Relaxed surfaces of TePb2I2 (P-3m1)

Miller indices refer to the conventional cell with roughly a = 4.6 Å, c = 10.8 Å. A slab's termination, or an adsorbate's site, needn't be the most stable one. Unless it was free, the lattice is the bulk crystal's, which may come from another functional.

A (0001) slab (2 I, 2 Pb and 1 Te atoms), relaxed in r2SCAN+rVV10:
5
Lattice="4.5728 0 0 -2.2864 3.9602 0 0 0 21.9494" pbc="T T F"
I 0 2.64 7.21
Pb 2.286 1.32 9.084
Te 0 0 10.975
Pb 0 2.64 12.866
I 2.286 1.32 14.739

A (0001) slab (4 I, 4 Pb and 2 Te atoms), relaxed in r2SCAN+rVV10 with the first 6 atoms held:
10
Lattice="4.5728 0 0 -2.2864 3.9602 0 0 0 32.78" pbc="T T F"
Te 0 0 10.975
Pb 0 2.64 12.866
I 2.286 1.32 14.739
I 0 2.64 18.041
Pb 2.286 1.32 19.914
Te 0 0 21.805
I 0 2.64 7.21
Pb 2.286 1.32 9.084
Pb 0 2.64 23.696
I 2.286 1.32 25.57
